Relaxed structures from a DFT study of interstitial H next to interstitial N in AlN (P63mc)

They can include metastable forms, forms that only their symmetry keeps from distorting, and reference structures, such as a clean host or a free molecule. Many lattices were held, and may come from another functional. Learned potentials proposed many of the starting structures, and made any amorphous part.

A supercell with the defect (36 Al, 1 H and 37 N atoms, charge -2), relaxed in r2SCAN:
74
Lattice="-7.7678 -2.6908 -4.9789 7.7678 2.6908 -4.9789 4.6607 -8.0725 4.9789" pbc="T T T"
N -1.527 -0.89 -8.084
N 1.538 -0.959 -7.981
Al -0.019 -1.82 -7.456
N 1.497 -4.459 -5.555
N 4.55 -4.409 -5.56
N 0.011 -1.796 -5.563
N 3.112 -1.777 -5.563
N -2.989 -1.737 -5.631
N 4.693 0.894 -5.557
N -1.617 -4.462 -5.535
Al 1.482 -6.252 -4.951
Al 4.605 -6.259 -5.029
Al -0.055 -3.574 -4.958
Al 3.046 -3.558 -4.967
Al -3.248 -3.5 -4.96
Al -1.501 -0.873 -4.974
Al 1.564 -0.887 -5.008
Al 4.677 -0.904 -4.978
Al 6.273 1.819 -4.999
H -4.827 -2.593 -4.536
N -4.664 -6.281 -3.082
N -1.559 -6.295 -3.055
N 1.533 -6.282 -3.059
N 4.673 -6.289 -3.109
N -0.007 -3.585 -3.063
N 3.088 -3.61 -3.084
N 6.202 -3.594 -3.078
N -1.522 -0.888 -3.063
N 1.584 -0.911 -3.144
N 4.664 -0.901 -3.082
N 7.747 -0.931 -3.053
N 7.819 -6.231 -2.993
N -3.097 -3.588 -3.048
Al -3.113 -7.193 -2.46
Al 3.111 -7.176 -2.514
Al 6.24 -7.189 -2.525
Al -4.648 -4.496 -2.465
Al -1.552 -4.496 -2.473
Al 1.537 -4.493 -2.472
Al 4.655 -4.499 -2.512
Al 7.772 -4.449 -2.471
Al -3.072 -1.791 -2.456
Al 3.101 -1.809 -2.515
Al 6.186 -1.807 -2.455
Al 9.318 -1.791 -2.472
Al 4.678 0.914 -2.528
Al -0.012 -7.229 -2.437
Al 0.047 -1.77 -2.439
N -1.444 -9.05 -0.794
N 3.122 -1.909 -0.65
N 3.137 -7.165 -0.61
N 6.225 -7.169 -0.62
N 0.08 -7.113 -0.551
N -1.567 -4.537 -0.579
N 1.563 -4.495 -0.577
N 4.664 -4.499 -0.613
N 7.718 -4.45 -0.58
N 10.735 -4.444 -0.578
N -0.017 -1.923 -0.556
Al -1.566 -6.35 -0.01
Al 1.596 -6.266 0.016
Al 4.678 -6.275 -0.024
Al 7.786 -6.267 -0.036
Al -0.021 -3.66 0.022
Al 3.119 -3.628 -0.006
Al 6.176 -3.569 0.02
Al 0.124 -8.983 0.075
Al 1.617 -1.008 0.072
N 4.622 -6.255 1.84
N 7.797 -6.293 1.831
N 1.566 -6.263 1.912
Al 3.12 -7.165 2.522
Al 6.179 -7.155 2.482
N 5.545 -7.694 4.183

A supercell with the defect (36 Al, 1 H and 37 N atoms, charge -2), relaxed in HSE06:
74
Lattice="-7.7678 -2.6908 -4.9789 7.7678 2.6908 -4.9789 4.6607 -8.0725 4.9789" pbc="T T T"
N -1.528 -0.89 -8.083
N 1.536 -0.96 -7.98
Al -0.02 -1.821 -7.455
N 1.497 -4.458 -5.555
N 4.55 -4.41 -5.56
N 0.01 -1.796 -5.562
N 3.113 -1.776 -5.564
N -2.99 -1.738 -5.63
N 4.694 0.894 -5.558
N -1.616 -4.462 -5.535
Al 1.482 -6.252 -4.951
Al 4.602 -6.257 -5.028
Al -0.054 -3.574 -4.958
Al 3.047 -3.557 -4.968
Al -3.245 -3.502 -4.96
Al -1.502 -0.873 -4.974
Al 1.564 -0.887 -5.01
Al 4.678 -0.903 -4.978
Al 6.274 1.82 -5
H -4.828 -2.592 -4.52
N -4.663 -6.281 -3.082
N -1.558 -6.295 -3.055
N 1.533 -6.282 -3.058
N 4.673 -6.289 -3.109
N -0.006 -3.584 -3.063
N 3.088 -3.609 -3.084
N 6.202 -3.594 -3.077
N -1.522 -0.888 -3.063
N 1.584 -0.911 -3.145
N 4.664 -0.901 -3.082
N 7.747 -0.931 -3.053
N 7.82 -6.229 -2.992
N -3.095 -3.589 -3.048
Al -3.112 -7.194 -2.46
Al 3.111 -7.177 -2.514
Al 6.242 -7.19 -2.529
Al -4.647 -4.495 -2.467
Al -1.551 -4.497 -2.473
Al 1.537 -4.493 -2.472
Al 4.655 -4.499 -2.513
Al 7.772 -4.448 -2.471
Al -3.072 -1.791 -2.458
Al 3.101 -1.809 -2.515
Al 6.186 -1.807 -2.456
Al 9.319 -1.79 -2.472
Al 4.677 0.913 -2.528
Al -0.014 -7.231 -2.437
Al 0.047 -1.769 -2.439
N -1.448 -9.062 -0.792
N 3.136 -7.165 -0.61
N 6.225 -7.169 -0.622
N 0.079 -7.113 -0.551
N -1.567 -4.537 -0.579
N 1.563 -4.495 -0.576
N 4.664 -4.499 -0.613
N 7.718 -4.45 -0.579
N 10.735 -4.444 -0.578
N -0.017 -1.922 -0.557
N 3.122 -1.907 -0.649
Al -1.566 -6.352 -0.01
Al 1.595 -6.266 0.015
Al 4.678 -6.275 -0.026
Al 7.786 -6.267 -0.038
Al -0.022 -3.659 0.022
Al 3.119 -3.627 -0.006
Al 6.176 -3.569 0.02
Al 0.122 -8.98 0.074
Al 1.613 -1.008 0.071
N 4.622 -6.255 1.838
N 7.796 -6.294 1.829
N 1.567 -6.262 1.912
Al 3.122 -7.166 2.522
Al 6.179 -7.154 2.476
N 5.554 -7.685 4.185

A supercell with the defect (36 Al, 1 H and 37 N atoms, charge -2), relaxed in PBEsol:
74
Lattice="-7.7678 -2.6908 -4.9789 7.7678 2.6908 -4.9789 4.6607 -8.0725 4.9789" pbc="T T T"
N -1.527 -0.89 -8.085
N 1.536 -0.963 -7.977
Al -0.023 -1.823 -7.455
N 1.493 -4.457 -5.553
N 4.545 -4.409 -5.557
N 0.01 -1.797 -5.562
N 3.115 -1.774 -5.564
N -2.99 -1.738 -5.631
N 4.7 0.894 -5.557
N -1.62 -4.461 -5.532
Al 4.594 -6.253 -5.025
Al -0.058 -3.572 -4.955
Al 3.04 -3.553 -4.966
Al -3.244 -3.502 -4.961
Al -1.5 -0.871 -4.972
Al 1.565 -0.885 -5.016
Al 4.68 -0.903 -4.979
Al 6.278 1.824 -5.001
Al 1.475 -6.248 -4.947
H -4.834 -2.59 -4.509
N -4.661 -6.283 -3.081
N -1.558 -6.296 -3.053
N 1.529 -6.283 -3.055
N 4.674 -6.29 -3.109
N -0.007 -3.581 -3.06
N 3.086 -3.61 -3.082
N 6.202 -3.594 -3.078
N -1.519 -0.887 -3.062
N 1.586 -0.91 -3.149
N 4.665 -0.902 -3.082
N 7.746 -0.934 -3.051
N 7.823 -6.228 -2.988
N -3.094 -3.589 -3.049
Al -3.11 -7.198 -2.458
Al 3.11 -7.177 -2.515
Al 6.244 -7.191 -2.535
Al -4.644 -4.497 -2.468
Al -1.55 -4.497 -2.472
Al 1.535 -4.493 -2.469
Al 4.655 -4.499 -2.514
Al 7.773 -4.444 -2.47
Al -3.068 -1.792 -2.458
Al 3.102 -1.808 -2.516
Al 6.186 -1.809 -2.454
Al 9.32 -1.79 -2.471
Al 4.677 0.913 -2.531
Al -0.016 -7.236 -2.435
Al 0.051 -1.765 -2.438
N -1.45 -9.052 -0.799
N 3.137 -7.165 -0.613
N 6.227 -7.168 -0.627
N -1.567 -4.542 -0.578
N 1.562 -4.495 -0.574
N 4.664 -4.498 -0.616
N 7.714 -4.448 -0.579
N 10.73 -4.44 -0.575
N -0.013 -1.923 -0.554
N 3.123 -1.906 -0.649
N 0.08 -7.117 -0.548
Al -1.568 -6.358 -0.011
Al 1.599 -6.266 0.017
Al 4.68 -6.275 -0.031
Al 7.79 -6.266 -0.046
Al -0.022 -3.664 0.024
Al 3.12 -3.628 -0.005
Al 6.173 -3.568 0.022
Al 0.125 -8.978 0.076
Al 1.612 -1.012 0.073
N 4.624 -6.256 1.834
N 7.796 -6.296 1.824
N 1.571 -6.263 1.913
Al 3.126 -7.166 2.524
Al 6.182 -7.156 2.465
N 5.542 -7.689 4.177

A supercell with the defect (36 Al, 1 H and 37 N atoms, charge -2), relaxed in RPBE:
74
Lattice="-7.7678 -2.6908 -4.9789 7.7678 2.6908 -4.9789 4.6607 -8.0725 4.9789" pbc="T T T"
N -1.527 -0.89 -8.085
N 1.535 -0.962 -7.977
Al -0.023 -1.824 -7.456
N 1.492 -4.456 -5.553
N 4.542 -4.408 -5.557
N 0.011 -1.796 -5.562
N 3.115 -1.774 -5.564
N -2.988 -1.738 -5.632
N 4.7 0.894 -5.556
N -1.621 -4.46 -5.531
Al 4.594 -6.253 -5.025
Al -0.059 -3.572 -4.955
Al 3.039 -3.552 -4.966
Al -3.245 -3.501 -4.961
Al -1.5 -0.871 -4.972
Al 1.564 -0.885 -5.016
Al 4.681 -0.904 -4.979
Al 6.279 1.823 -5.002
Al 1.473 -6.247 -4.946
H -4.832 -2.591 -4.517
N -4.661 -6.282 -3.081
N -1.557 -6.297 -3.052
N 1.528 -6.283 -3.054
N 4.674 -6.29 -3.109
N -0.007 -3.581 -3.06
N 3.086 -3.61 -3.081
N 6.202 -3.594 -3.079
N -1.519 -0.887 -3.062
N 1.586 -0.91 -3.15
N 4.665 -0.902 -3.082
N 7.746 -0.934 -3.05
N 7.822 -6.228 -2.988
N -3.093 -3.589 -3.049
Al -3.11 -7.197 -2.458
Al 3.109 -7.177 -2.516
Al 6.243 -7.191 -2.534
Al -4.644 -4.496 -2.468
Al -1.549 -4.498 -2.472
Al 1.535 -4.493 -2.469
Al 4.654 -4.499 -2.514
Al 7.773 -4.444 -2.471
Al -3.068 -1.792 -2.458
Al 3.102 -1.808 -2.517
Al 6.185 -1.809 -2.453
Al 9.32 -1.79 -2.471
Al 4.678 0.913 -2.533
Al -0.015 -7.236 -2.433
Al 0.052 -1.765 -2.437
N -1.448 -9.042 -0.801
N 3.123 -1.906 -0.65
N 3.138 -7.166 -0.613
N 6.228 -7.168 -0.626
N -1.567 -4.543 -0.577
N 1.563 -4.495 -0.574
N 4.664 -4.497 -0.616
N 7.713 -4.448 -0.58
N 10.728 -4.44 -0.573
N -0.014 -1.927 -0.553
N 0.083 -7.116 -0.546
Al -1.567 -6.359 -0.011
Al 1.602 -6.267 0.018
Al 4.68 -6.275 -0.032
Al 7.79 -6.266 -0.046
Al -0.022 -3.666 0.025
Al 3.12 -3.628 -0.004
Al 6.173 -3.568 0.023
Al 0.126 -8.982 0.078
Al 1.616 -1.011 0.073
N 4.623 -6.255 1.832
N 7.797 -6.296 1.824
N 1.571 -6.263 1.914
Al 3.126 -7.166 2.525
Al 6.182 -7.156 2.466
N 5.534 -7.696 4.175
